Relaxed crystal structures

Sr2GaGeP (P21/m), relaxed in r2SCAN:
{"group": "P2_1/m", "cell": {"a": 7.489, "b": 4.251, "c": 9.387, "beta": 107.56}, "sites": [["Sr", "2e", 0.1864, 0.25, 0.4014], ["Sr", "2e", 0.2295, 0.25, 0.9655], ["Ga", "2e", 0.5017, 0.25, 0.7352], ["Ge", "2e", 0.687, 0.25, 0.3009], ["P", "2e", 0.8216, 0.25, 0.8229]]}

Sr2GaGeP (P21/m), relaxed in r2SCANh:
{"group": "P2_1/m", "cell": {"a": 7.497, "b": 4.244, "c": 9.39, "beta": 107.61}, "sites": [["Sr", "2e", 0.1852, 0.25, 0.4012], ["Sr", "2e", 0.2288, 0.25, 0.965], ["Ga", "2e", 0.5019, 0.25, 0.7353], ["Ge", "2e", 0.6863, 0.25, 0.3008], ["P", "2e", 0.8209, 0.25, 0.8227]]}
